Relaxed surfaces of Cu2Ti4O9 (C2/m)

Miller indices refer to the conventional cell with roughly a = 18.4 Å, b = 3.8 Å, c = 12.1 Å, beta = 105.5°. A slab's termination, or an adsorbate's site, needn't be the most stable one. Unless it was free, the lattice is the bulk crystal's, which may come from another functional.

A (010) slab (16 Cu, 72 O and 32 Ti atoms), relaxed in r2SCAN with the first 60 atoms held:
120
Lattice="12.2387 0 0 5.3666 17.6537 0 0 0 20.2927" pbc="T T F"
Cu 1.556 0.382 7.962
O 7.716 0.631 7.962
Cu 4.264 1.112 7.962
O 10.447 1.417 7.962
O 1.097 2.149 7.962
Ti 8.378 2.2 7.962
Ti 11.519 2.828 7.962
O 4.024 2.897 7.962
O 6.809 3.295 7.962
Ti 2.34 3.574 7.962
O 9.854 4.034 7.962
Ti 5.436 4.337 7.962
O 12.753 4.738 7.962
O 3.361 5.432 7.962
O 6.216 6.132 7.962
O 11.389 11.522 7.962
O 14.245 12.222 7.962
O 4.852 12.915 7.962
Ti 12.169 13.317 7.962
O 7.751 13.62 7.962
Ti 15.265 14.08 7.962
O 10.797 14.359 7.962
Ti 6.086 14.826 7.962
O 13.581 14.757 7.962
Ti 9.227 15.453 7.962
O 16.508 15.505 7.962
O 7.158 16.237 7.962
Cu 13.341 16.541 7.962
O 9.89 17.022 7.962
Cu 16.05 17.272 7.962
O 8.706 2.695 9.826
O 11.561 3.395 9.826
O 2.169 4.089 9.826
Ti 9.486 4.49 9.826
O 5.068 4.793 9.826
Ti 12.582 5.253 9.826
O 8.113 5.532 9.826
O 10.898 5.93 9.826
Ti 3.403 5.999 9.826
Ti 6.544 6.626 9.826
O 13.825 6.678 9.826
O 4.475 7.41 9.826
Cu 10.658 7.714 9.826
O 7.206 8.196 9.826
Cu 13.366 8.445 9.826
Cu 4.239 9.209 9.826
O 10.399 9.458 9.826
Cu 6.947 9.939 9.826
O 13.13 10.244 9.826
O 3.781 10.976 9.826
Ti 11.061 11.027 9.826
O 6.707 11.724 9.826
Ti 14.202 11.655 9.826
O 9.492 12.122 9.826
Ti 5.023 12.401 9.826
O 12.537 12.86 9.826
Ti 8.12 13.164 9.826
O 15.437 13.565 9.826
O 6.044 14.259 9.826
O 8.9 14.958 9.826
O 10.992 5.917 5.79
O 13.836 6.6 5.791
O 3.771 11.052 5.794
O 6.614 11.739 5.786
O 8.071 5.512 5.894
O 4.365 7.363 5.857
Cu 10.846 7.736 5.916
Cu 13.498 8.443 5.855
Cu 4.11 9.208 5.856
Cu 6.761 9.92 5.916
O 13.245 10.288 5.858
O 9.533 12.143 5.894
O 6.972 8.144 6.004
O 10.633 9.512 6.001
O 8.749 2.801 6.11
O 11.524 3.48 6.13
O 2.167 4.155 6.127
O 5.078 4.901 6.09
O 12.528 12.752 6.089
O 15.439 13.498 6.126
O 6.083 14.174 6.131
O 8.856 14.853 6.11
Ti 9.499 4.394 6.153
Ti 12.609 5.08 6.156
Ti 3.395 5.862 6.16
Ti 6.478 6.5 6.166
Ti 11.124 11.156 6.166
Ti 14.21 11.791 6.159
Ti 4.995 12.573 6.157
Ti 8.104 13.261 6.153
Ti 8.439 2.33 11.623
Ti 11.527 2.965 11.629
Ti 2.312 3.744 11.632
Ti 5.42 4.435 11.635
Ti 12.181 13.222 11.635
Ti 15.292 13.906 11.632
Ti 6.079 14.688 11.629
Ti 9.16 15.329 11.622
O 9.844 3.925 11.699
O 12.756 4.67 11.663
O 3.4 5.347 11.657
O 6.172 6.027 11.678
O 11.432 11.629 11.678
O 14.208 12.306 11.659
O 4.851 12.982 11.661
O 7.761 13.727 11.698
O 7.949 0.685 11.788
O 9.656 16.972 11.782
Cu 1.427 0.38 11.933
Cu 4.08 1.095 11.872
O 10.565 1.461 11.931
O 6.849 3.316 11.895
O 10.753 14.339 11.895
O 7.051 16.189 11.933
Cu 13.529 16.563 11.872
Cu 16.183 17.27 11.935
O 1.089 2.224 11.993
O 3.932 2.913 12.004
O 13.675 14.744 11.997
O 16.521 15.426 11.999

A (010) slab (16 Cu, 72 O and 32 Ti atoms), relaxed in r2SCAN with the first 30 atoms held:
120
Lattice="12.2387 0 0 5.3666 17.6537 0 0 0 20.2927" pbc="T T F"
O 10.992 5.917 5.791
O 13.836 6.6 5.792
O 3.771 11.052 5.795
O 6.614 11.739 5.788
O 8.071 5.512 5.895
O 4.365 7.363 5.859
Cu 10.846 7.736 5.917
Cu 13.498 8.443 5.856
Cu 4.11 9.208 5.857
Cu 6.761 9.92 5.917
O 13.245 10.288 5.859
O 9.533 12.143 5.895
O 6.972 8.144 6.005
O 10.633 9.512 6.002
O 8.749 2.801 6.111
O 11.524 3.48 6.131
O 2.167 4.155 6.128
O 5.078 4.901 6.091
O 12.528 12.752 6.09
O 15.439 13.498 6.127
O 6.083 14.174 6.132
O 8.856 14.853 6.111
Ti 9.499 4.394 6.154
Ti 12.609 5.08 6.158
Ti 3.395 5.862 6.161
Ti 6.478 6.5 6.167
Ti 11.124 11.156 6.167
Ti 14.21 11.791 6.161
Ti 4.995 12.573 6.158
Ti 8.104 13.261 6.154
O 7.685 0.616 7.835
O 9.921 17.038 7.836
Cu 4.264 1.123 7.925
O 10.399 1.434 7.927
O 1.07 2.137 7.906
Ti 8.357 2.183 7.856
Ti 11.512 2.82 7.872
O 4.031 2.909 7.898
O 6.798 3.289 7.898
Ti 2.334 3.548 7.859
Ti 5.431 4.332 7.886
Ti 12.174 13.322 7.886
Ti 15.271 14.106 7.859
O 10.807 14.365 7.897
O 13.575 14.744 7.896
Ti 6.094 14.834 7.872
Ti 9.249 15.471 7.857
O 16.535 15.517 7.906
O 7.207 16.22 7.927
Cu 13.342 16.531 7.924
Cu 1.573 0.372 7.986
O 9.829 4.153 7.984
O 12.733 4.806 7.982
O 3.348 5.486 7.986
O 6.268 6.155 7.997
O 11.336 11.499 7.997
O 14.257 12.169 7.986
O 4.872 12.848 7.982
O 7.777 13.501 7.984
Cu 16.032 17.281 7.985
O 8.652 2.683 9.751
O 11.557 3.336 9.782
O 2.164 3.993 9.79
O 5.081 4.684 9.795
Cu 13.369 8.461 9.848
Cu 4.236 9.193 9.848
O 12.524 12.971 9.795
O 15.441 13.661 9.79
O 6.048 14.318 9.782
O 8.953 14.97 9.751
Ti 9.485 4.525 9.902
O 8.087 5.515 9.933
O 10.882 5.926 9.934
Ti 3.381 5.971 9.947
O 13.823 6.672 9.903
O 4.475 7.373 9.911
O 13.131 10.28 9.91
O 3.782 10.982 9.903
O 6.723 11.728 9.933
Ti 14.224 11.683 9.947
O 9.519 12.138 9.933
Ti 8.12 13.129 9.902
Ti 12.579 5.261 9.953
Ti 6.488 6.593 9.993
Cu 10.703 7.73 9.96
Cu 6.902 9.924 9.96
Ti 11.117 11.061 9.993
Ti 5.026 12.392 9.953
O 7.134 8.172 10.071
O 10.471 9.482 10.072
Ti 8.431 2.26 11.519
Ti 9.173 15.395 11.518
O 7.884 0.633 11.637
Ti 11.496 2.897 11.563
Ti 2.299 3.641 11.579
Ti 5.416 4.301 11.598
Ti 12.188 13.354 11.598
Ti 15.305 14.012 11.579
Ti 6.11 14.756 11.564
O 9.722 17.021 11.633
O 9.843 3.873 11.705
O 12.756 4.62 11.692
O 3.344 5.284 11.681
O 14.262 12.37 11.681
O 4.85 13.033 11.692
O 7.762 13.779 11.704
Cu 4.116 1.115 11.781
O 10.486 1.422 11.847
O 6.095 5.935 11.762
O 11.511 11.719 11.761
O 7.122 16.23 11.849
Cu 13.491 16.539 11.783
Cu 1.454 0.39 11.853
O 6.852 3.242 11.872
O 10.752 14.412 11.872
Cu 16.152 17.262 11.853
O 1.055 2.189 11.979
O 3.949 2.901 12.023
O 13.656 14.753 12.022
O 16.551 15.463 11.981

A (010) slab with CO added as an adsorbate (1 C, 16 Cu, 73 O and 32 Ti atoms), relaxed in r2SCAN with the first 30 atoms held:
122
Lattice="12.2387 0 0 5.3666 17.6537 0 0 0 20.2927" pbc="T T F"
O 10.992 5.917 5.791
O 13.836 6.6 5.792
O 3.771 11.052 5.795
O 6.614 11.739 5.788
O 8.071 5.512 5.895
O 4.365 7.363 5.859
Cu 10.846 7.736 5.917
Cu 13.498 8.443 5.856
Cu 4.11 9.208 5.857
Cu 6.761 9.92 5.917
O 13.245 10.288 5.859
O 9.533 12.143 5.895
O 6.972 8.144 6.005
O 10.633 9.512 6.002
O 8.749 2.801 6.111
O 11.524 3.48 6.131
O 2.167 4.155 6.128
O 5.078 4.901 6.091
O 12.528 12.752 6.09
O 15.439 13.498 6.127
O 6.083 14.174 6.132
O 8.856 14.853 6.111
Ti 9.499 4.394 6.154
Ti 12.609 5.08 6.158
Ti 3.395 5.862 6.161
Ti 6.478 6.5 6.167
Ti 11.124 11.156 6.167
Ti 14.21 11.791 6.161
Ti 4.995 12.573 6.158
Ti 8.104 13.261 6.154
O 7.688 0.614 7.833
O 9.916 17.036 7.843
Cu 4.266 1.123 7.918
O 10.404 1.434 7.925
O 1.076 2.14 7.906
Ti 8.361 2.181 7.857
Ti 11.517 2.82 7.871
O 4.039 2.91 7.878
O 6.807 3.293 7.906
Ti 2.344 3.547 7.857
Ti 5.442 4.338 7.889
Ti 12.17 13.322 7.886
Ti 15.268 14.101 7.861
O 10.801 14.361 7.902
O 13.567 14.739 7.896
Ti 6.088 14.837 7.87
Ti 9.241 15.469 7.861
O 16.525 15.515 7.902
O 7.2 16.224 7.917
Cu 13.34 16.528 7.921
Cu 1.578 0.376 7.981
O 9.838 4.154 7.983
O 12.738 4.808 7.983
O 3.353 5.491 7.987
O 6.279 6.166 8.003
O 11.326 11.491 8.001
O 14.251 12.158 7.986
O 4.866 12.849 7.983
O 7.763 13.501 7.982
Cu 16.028 17.281 7.984
O 8.921 14.969 9.745
O 8.672 2.678 9.752
O 11.569 3.34 9.782
O 2.178 3.995 9.788
O 5.065 4.655 9.788
Cu 13.441 8.478 9.841
Cu 4.089 9.144 9.839
O 12.502 12.955 9.791
O 15.409 13.651 9.786
O 6.031 14.337 9.782
Ti 9.499 4.524 9.899
Ti 12.6 5.261 9.95
O 8.097 5.5 9.92
O 10.907 5.938 9.936
Ti 3.41 5.974 9.948
O 13.842 6.676 9.902
O 4.529 7.374 9.907
O 13.079 10.274 9.903
O 3.79 10.955 9.9
Ti 14.236 11.652 9.946
O 9.508 12.133 9.929
Ti 5.058 12.376 9.945
Ti 8.066 13.096 9.9
Ti 6.538 6.658 9.993
Cu 10.658 7.736 9.977
Ti 11.09 11.069 9.992
O 6.699 11.75 9.958
O 7.328 8.159 10.138
O 10.299 9.487 10.118
Cu 8.391 9.419 11.015
Ti 8.452 2.248 11.516
Ti 9.138 15.398 11.5
O 7.902 0.621 11.63
Ti 11.509 2.902 11.563
Ti 2.316 3.637 11.576
Ti 5.444 4.307 11.581
Ti 12.167 13.362 11.582
Ti 15.303 13.99 11.568
Ti 6.085 14.747 11.565
O 9.707 17.02 11.609
O 9.862 3.879 11.705
O 12.774 4.62 11.693
O 3.36 5.295 11.676
O 6.126 5.947 11.734
O 11.472 11.696 11.738
O 14.254 12.335 11.667
O 4.837 13.042 11.699
O 7.742 13.768 11.7
Cu 4.123 1.119 11.765
Cu 13.478 16.519 11.781
Cu 16.142 17.267 11.846
Cu 1.458 0.383 11.857
O 10.491 1.43 11.852
O 6.874 3.243 11.867
O 10.73 14.396 11.854
O 7.114 16.219 11.864
O 1.072 2.188 11.972
O 3.971 2.909 12.019
O 13.629 14.722 12.014
O 16.523 15.466 11.96
C 8.382 10.374 12.518
O 8.387 10.929 13.508

A (010) slab with CO added as an adsorbate (1 C, 16 Cu, 73 O and 32 Ti atoms), relaxed in r2SCAN with the first 30 atoms held:
122
Lattice="12.2387 0 0 5.3666 17.6537 0 0 0 20.2927" pbc="T T F"
O 10.992 5.917 5.791
O 13.836 6.6 5.792
O 3.771 11.052 5.795
O 6.614 11.739 5.788
O 8.071 5.512 5.895
O 4.365 7.363 5.859
Cu 10.846 7.736 5.917
Cu 13.498 8.443 5.856
Cu 4.11 9.208 5.857
Cu 6.761 9.92 5.917
O 13.245 10.288 5.859
O 9.533 12.143 5.895
O 6.972 8.144 6.005
O 10.633 9.512 6.002
O 8.749 2.801 6.111
O 11.524 3.48 6.131
O 2.167 4.155 6.128
O 5.078 4.901 6.091
O 12.528 12.752 6.09
O 15.439 13.498 6.127
O 6.083 14.174 6.132
O 8.856 14.853 6.111
Ti 9.499 4.394 6.154
Ti 12.609 5.08 6.158
Ti 3.395 5.862 6.161
Ti 6.478 6.5 6.167
Ti 11.124 11.156 6.167
Ti 14.21 11.791 6.161
Ti 4.995 12.573 6.158
Ti 8.104 13.261 6.154
O 7.694 0.618 7.836
Ti 9.266 15.5 7.84
O 9.953 17.059 7.778
Cu 4.27 1.138 7.866
O 10.399 1.442 7.937
O 1.065 2.14 7.913
Ti 8.357 2.19 7.859
Ti 11.508 2.831 7.879
O 4.025 2.919 7.897
O 6.794 3.291 7.898
Ti 2.326 3.552 7.863
Ti 5.429 4.338 7.888
Ti 12.179 13.333 7.878
Ti 15.282 14.103 7.863
O 10.824 14.384 7.87
O 13.584 14.743 7.9
Ti 6.09 14.851 7.865
O 16.535 15.524 7.902
O 7.226 16.222 7.913
Cu 13.355 16.532 7.919
Cu 1.576 0.374 7.96
O 9.821 4.154 7.983
O 12.729 4.809 7.979
O 3.345 5.49 7.987
O 6.261 6.163 7.999
O 11.308 11.519 7.998
O 14.26 12.157 7.983
O 4.879 12.844 7.982
O 7.794 13.511 8.001
Cu 16.028 17.288 7.979
O 9.041 15.035 9.744
O 8.64 2.695 9.754
O 11.545 3.356 9.789
O 2.149 4.004 9.794
O 5.069 4.685 9.795
Cu 13.354 8.466 9.83
O 12.534 12.951 9.786
O 15.441 13.657 9.784
O 6.051 14.315 9.764
Ti 9.471 4.544 9.907
Ti 12.559 5.287 9.947
O 8.075 5.543 9.931
Ti 3.372 5.97 9.946
O 10.864 5.957 9.907
O 13.822 6.685 9.892
O 4.46 7.376 9.913
Cu 10.665 7.762 9.923
Cu 4.242 9.2 9.856
O 13.1 10.278 9.885
O 3.799 10.988 9.912
Ti 14.24 11.643 9.916
Ti 8.1 13.232 9.907
Ti 6.475 6.613 9.998
O 10.411 9.517 10.026
Cu 6.905 9.973 10.028
Ti 11.078 11.087 9.975
O 6.763 11.789 10.047
O 9.494 12.236 9.99
Ti 5.042 12.428 9.993
O 7.094 8.206 10.087
O 6.565 16.641 11.441
Ti 8.414 2.258 11.517
Ti 6.045 15.018 11.493
Ti 9.363 15.289 11.541
O 7.86 0.628 11.621
Ti 11.48 2.93 11.577
Ti 2.27 3.66 11.587
Ti 5.395 4.302 11.598
Ti 12.312 13.259 11.599
Ti 15.312 14.005 11.583
O 9.819 3.915 11.699
O 12.73 4.68 11.682
O 3.342 5.282 11.689
O 14.22 12.344 11.665
O 4.812 13.054 11.699
O 6.082 5.933 11.759
O 11.503 11.684 11.755
O 7.796 14.131 11.765
Cu 13.48 16.53 11.812
O 10.44 1.472 11.887
O 6.828 3.238 11.877
O 10.928 14.431 11.887
Cu 16.025 17.3 11.907
Cu 4.026 1.056 12.032
O 1.012 2.261 12.018
O 3.911 2.868 12.006
O 16.441 15.493 12.005
O 13.683 14.74 12.075
O 9.447 16.929 12.096
Cu 1.55 0.444 12.639
C 1.97 0.277 14.371
O 2.32 0.169 15.448

A (010) slab with CO added as an adsorbate (1 C, 16 Cu, 73 O and 32 Ti atoms), relaxed in r2SCAN with the first 30 atoms held:
122
Lattice="12.2387 0 0 5.3666 17.6537 0 0 0 20.2927" pbc="T T F"
O 10.992 5.917 5.791
O 13.836 6.6 5.792
O 3.771 11.052 5.795
O 6.614 11.739 5.788
O 8.071 5.512 5.895
O 4.365 7.363 5.859
Cu 10.846 7.736 5.917
Cu 13.498 8.443 5.856
Cu 4.11 9.208 5.857
Cu 6.761 9.92 5.917
O 13.245 10.288 5.859
O 9.533 12.143 5.895
O 6.972 8.144 6.005
O 10.633 9.512 6.002
O 8.749 2.801 6.111
O 11.524 3.48 6.131
O 2.167 4.155 6.128
O 5.078 4.901 6.091
O 12.528 12.752 6.09
O 15.439 13.498 6.127
O 6.083 14.174 6.132
O 8.856 14.853 6.111
Ti 9.499 4.394 6.154
Ti 12.609 5.08 6.158
Ti 3.395 5.862 6.161
Ti 6.478 6.5 6.167
Ti 11.124 11.156 6.167
Ti 14.21 11.791 6.161
Ti 4.995 12.573 6.158
Ti 8.104 13.261 6.154
O 7.675 0.628 7.835
O 9.934 17.036 7.835
Cu 4.278 1.121 7.922
O 10.392 1.434 7.925
O 1.071 2.127 7.886
Ti 8.356 2.194 7.862
Ti 11.515 2.815 7.871
O 4.037 2.905 7.887
O 6.8 3.3 7.895
Ti 2.339 3.539 7.857
Ti 5.429 4.338 7.892
Ti 12.176 13.337 7.877
Ti 15.269 14.12 7.851
O 10.801 14.365 7.885
Ti 6.093 14.839 7.868
O 13.572 14.759 7.883
Ti 9.247 15.478 7.853
O 16.539 15.524 7.899
O 7.216 16.217 7.924
Cu 13.341 16.546 7.914
Cu 1.586 0.37 7.973
O 9.826 4.151 7.983
O 12.734 4.786 7.979
O 3.348 5.477 7.986
O 6.266 6.162 7.995
O 11.341 11.51 8.009
O 14.249 12.19 7.993
O 4.87 12.856 7.986
O 7.772 13.494 7.984
Cu 16.021 17.284 7.983
O 8.952 14.957 9.747
O 8.643 2.694 9.757
O 11.556 3.304 9.78
O 2.17 3.943 9.791
O 5.092 4.683 9.796
O 12.489 13.022 9.804
O 15.442 13.693 9.789
O 6.057 14.331 9.783
Ti 9.485 4.538 9.902
Ti 12.607 5.244 9.942
O 8.087 5.535 9.934
O 10.89 5.918 9.923
Ti 3.344 5.986 9.947
O 13.821 6.585 9.929
O 4.461 7.383 9.904
Cu 4.272 9.21 9.857
O 3.786 10.994 9.918
O 6.715 11.734 9.936
O 9.501 12.109 9.941
Ti 8.11 13.134 9.903
Ti 6.474 6.603 9.993
Cu 10.639 7.705 10.025
Cu 6.876 9.927 9.958
O 13.137 10.378 9.987
Ti 11.141 11.156 10.016
Ti 14.247 11.731 9.955
Ti 5.024 12.405 9.951
O 7.141 8.181 10.068
O 10.66 9.479 10.248
Cu 12.526 8.97 11.133
Ti 8.423 2.295 11.531
Ti 9.162 15.426 11.506
O 9.731 17.042 11.548
Ti 11.504 2.901 11.562
Ti 2.299 3.633 11.585
Ti 5.399 4.325 11.598
Ti 12.2 13.428 11.605
Ti 15.316 14.051 11.579
Ti 6.115 14.759 11.566
O 7.868 0.67 11.669
Cu 4.135 1.132 11.75
O 9.847 3.889 11.701
O 12.758 4.595 11.704
O 3.348 5.276 11.685
O 14.272 12.42 11.694
O 4.852 13.06 11.694
O 7.757 13.769 11.696
O 6.086 5.963 11.759
O 11.516 11.772 11.778
Cu 13.494 16.581 11.803
Cu 1.464 0.375 11.875
O 10.475 1.439 11.874
O 6.849 3.274 11.886
O 10.752 14.45 11.891
O 7.162 16.217 11.884
Cu 16.159 17.287 11.866
O 1.058 2.17 11.98
O 3.954 2.904 12.044
O 13.659 14.794 12.029
O 16.569 15.49 11.983
C 12.988 7.982 12.52
O 13.25 7.354 13.427

A (010) slab with CO added as an adsorbate (1 C, 16 Cu, 73 O and 32 Ti atoms), relaxed in r2SCAN with the first 30 atoms held:
122
Lattice="12.2387 0 0 5.3666 17.6537 0 0 0 20.2927" pbc="T T F"
O 10.992 5.917 5.791
O 13.836 6.6 5.792
O 3.771 11.052 5.795
O 6.614 11.739 5.788
O 8.071 5.512 5.895
O 4.365 7.363 5.859
Cu 10.846 7.736 5.917
Cu 13.498 8.443 5.856
Cu 4.11 9.208 5.857
Cu 6.761 9.92 5.917
O 13.245 10.288 5.859
O 9.533 12.143 5.895
O 6.972 8.144 6.005
O 10.633 9.512 6.002
O 8.749 2.801 6.111
O 11.524 3.48 6.131
O 2.167 4.155 6.128
O 5.078 4.901 6.091
O 12.528 12.752 6.09
O 15.439 13.498 6.127
O 6.083 14.174 6.132
O 8.856 14.853 6.111
Ti 9.499 4.394 6.154
Ti 12.609 5.08 6.158
Ti 3.395 5.862 6.161
Ti 6.478 6.5 6.167
Ti 11.124 11.156 6.167
Ti 14.21 11.791 6.161
Ti 4.995 12.573 6.158
Ti 8.104 13.261 6.154
O 7.687 0.615 7.835
Ti 9.25 15.479 7.846
O 9.93 17.041 7.789
Cu 4.264 1.124 7.863
O 10.4 1.433 7.926
O 1.07 2.135 7.902
Ti 8.364 2.179 7.86
Ti 11.515 2.819 7.869
O 4.036 2.91 7.882
O 6.806 3.286 7.891
Ti 2.334 3.545 7.857
Ti 5.435 4.321 7.875
Ti 12.17 13.318 7.889
Ti 15.267 14.102 7.86
O 10.801 14.362 7.914
O 13.573 14.743 7.893
Ti 6.094 14.834 7.871
O 16.532 15.512 7.908
O 7.201 16.223 7.911
Cu 13.341 16.529 7.915
Cu 1.576 0.374 7.967
O 9.831 4.152 7.987
O 12.737 4.804 7.985
O 3.35 5.489 7.99
O 6.271 6.154 7.996
O 11.339 11.496 8.001
O 14.255 12.166 7.987
O 4.872 12.842 7.981
O 7.774 13.505 7.982
Cu 16.03 17.278 7.984
O 8.916 15.011 9.741
O 8.647 2.679 9.76
O 11.557 3.329 9.781
O 2.181 3.985 9.782
O 5.099 4.674 9.78
O 12.527 12.977 9.795
O 15.44 13.652 9.79
O 6.041 14.314 9.783
Ti 9.503 4.525 9.905
O 8.105 5.519 9.934
O 4.467 7.351 9.931
Cu 13.378 8.452 9.891
Cu 4.228 9.173 9.852
Cu 6.902 9.921 9.945
O 13.129 10.278 9.938
O 3.783 10.966 9.892
O 6.73 11.726 9.917
O 9.529 12.155 9.925
Ti 5.029 12.371 9.936
Ti 8.126 13.142 9.904
Ti 12.6 5.23 9.987
Ti 3.384 5.941 9.957
O 10.904 5.921 9.964
Ti 6.497 6.582 9.978
O 13.841 6.657 9.956
Cu 10.724 7.732 9.997
Ti 11.123 11.073 10.012
Ti 14.222 11.684 9.958
O 7.125 8.167 10.058
O 10.488 9.489 10.112
Ti 8.433 2.274 11.531
Ti 9.114 15.517 11.488
Ti 11.513 2.882 11.562
Ti 2.373 3.523 11.56
Ti 5.397 4.298 11.578
Ti 12.129 13.432 11.581
Ti 15.301 13.988 11.582
Ti 6.095 14.696 11.57
O 9.622 17.15 11.586
O 7.883 0.643 11.704
O 9.85 3.854 11.708
O 12.768 4.561 11.7
O 3.411 5.193 11.694
O 6.108 5.912 11.75
O 14.297 12.352 11.688
O 4.861 13.014 11.686
O 7.75 13.755 11.694
O 10.51 1.404 11.849
O 11.488 11.785 11.774
O 10.716 14.511 11.84
Cu 13.501 16.544 11.819
Cu 1.367 0.315 11.867
O 1.083 2.126 11.932
O 3.966 2.735 11.89
O 6.842 3.221 11.895
O 7.119 16.184 11.899
Cu 16.173 17.244 11.875
O 13.643 14.746 12.012
O 16.546 15.437 12.001
Cu 4.797 1.023 12.532
C 5.798 1.114 13.998
O 6.469 1.14 14.916

A (010) slab with CO added as an adsorbate (1 C, 16 Cu, 73 O and 32 Ti atoms), relaxed in r2SCAN with the first 30 atoms held:
122
Lattice="12.2387 0 0 5.3666 17.6537 0 0 0 20.2927" pbc="T T F"
O 10.992 5.917 5.791
O 13.836 6.6 5.792
O 3.771 11.052 5.795
O 6.614 11.739 5.788
O 8.071 5.512 5.895
O 4.365 7.363 5.859
Cu 10.846 7.736 5.917
Cu 13.498 8.443 5.856
Cu 4.11 9.208 5.857
Cu 6.761 9.92 5.917
O 13.245 10.288 5.859
O 9.533 12.143 5.895
O 6.972 8.144 6.005
O 10.633 9.512 6.002
O 8.749 2.801 6.111
O 11.524 3.48 6.131
O 2.167 4.155 6.128
O 5.078 4.901 6.091
O 12.528 12.752 6.09
O 15.439 13.498 6.127
O 6.083 14.174 6.132
O 8.856 14.853 6.111
Ti 9.499 4.394 6.154
Ti 12.609 5.08 6.158
Ti 3.395 5.862 6.161
Ti 6.478 6.5 6.167
Ti 11.124 11.156 6.167
Ti 14.21 11.791 6.161
Ti 4.995 12.573 6.158
Ti 8.104 13.261 6.154
O 7.687 0.614 7.833
O 9.918 17.035 7.842
Cu 4.267 1.122 7.918
O 10.405 1.435 7.924
O 1.076 2.142 7.908
Ti 8.361 2.181 7.857
Ti 11.517 2.821 7.871
O 4.039 2.909 7.881
O 6.807 3.293 7.907
Ti 2.345 3.548 7.857
Ti 5.442 4.338 7.89
Ti 12.17 13.323 7.885
Ti 15.268 14.101 7.861
O 10.799 14.359 7.904
O 13.566 14.739 7.896
Ti 6.088 14.84 7.868
Ti 9.24 15.47 7.861
O 16.524 15.516 7.901
O 7.2 16.225 7.916
Cu 13.339 16.528 7.922
Cu 1.577 0.377 7.981
O 9.839 4.155 7.983
O 12.738 4.81 7.982
O 3.353 5.49 7.987
O 6.279 6.166 8.002
O 11.326 11.491 8.001
O 14.251 12.157 7.987
O 4.866 12.849 7.983
O 7.764 13.504 7.982
Cu 16.027 17.281 7.983
O 8.921 14.973 9.747
O 8.675 2.676 9.75
O 11.569 3.342 9.782
O 2.179 3.997 9.789
O 5.067 4.658 9.789
Cu 13.426 8.474 9.841
Cu 4.105 9.148 9.846
O 12.501 12.954 9.791
O 15.407 13.652 9.786
O 6.029 14.34 9.78
Ti 9.503 4.524 9.899
Ti 12.601 5.265 9.949
O 8.1 5.497 9.919
O 10.908 5.942 9.93
Ti 3.415 5.975 9.95
O 13.844 6.677 9.903
O 4.534 7.375 9.91
O 13.072 10.272 9.903
O 3.79 10.956 9.9
Ti 14.233 11.648 9.944
O 9.507 12.136 9.921
Ti 5.059 12.377 9.943
Ti 8.067 13.101 9.9
Ti 6.544 6.656 9.992
Cu 10.676 7.743 9.957
Ti 11.086 11.07 9.991
O 6.7 11.755 9.959
O 7.344 8.149 10.13
O 10.283 9.487 10.109
Cu 8.411 9.407 11.004
Ti 8.455 2.245 11.513
Ti 9.138 15.395 11.504
O 7.904 0.617 11.624
Ti 11.51 2.906 11.563
Ti 2.318 3.64 11.577
Ti 5.449 4.306 11.582
Ti 12.169 13.358 11.582
Ti 15.304 13.987 11.567
Ti 6.082 14.752 11.562
O 9.701 17.018 11.622
O 9.863 3.88 11.704
O 12.773 4.623 11.691
O 3.362 5.297 11.677
O 6.131 5.945 11.736
O 11.468 11.695 11.732
O 14.251 12.334 11.666
O 4.836 13.044 11.7
O 7.74 13.774 11.701
Cu 4.12 1.118 11.774
Cu 13.48 16.515 11.777
Cu 16.144 17.269 11.845
Cu 1.456 0.386 11.858
O 10.493 1.431 11.852
O 6.877 3.239 11.864
O 10.734 14.396 11.852
O 7.11 16.222 11.863
O 1.072 2.192 11.974
O 3.971 2.91 12.019
O 13.63 14.72 12.017
O 16.52 15.467 11.957
C 8.345 10.35 12.512
O 8.3 10.91 13.498
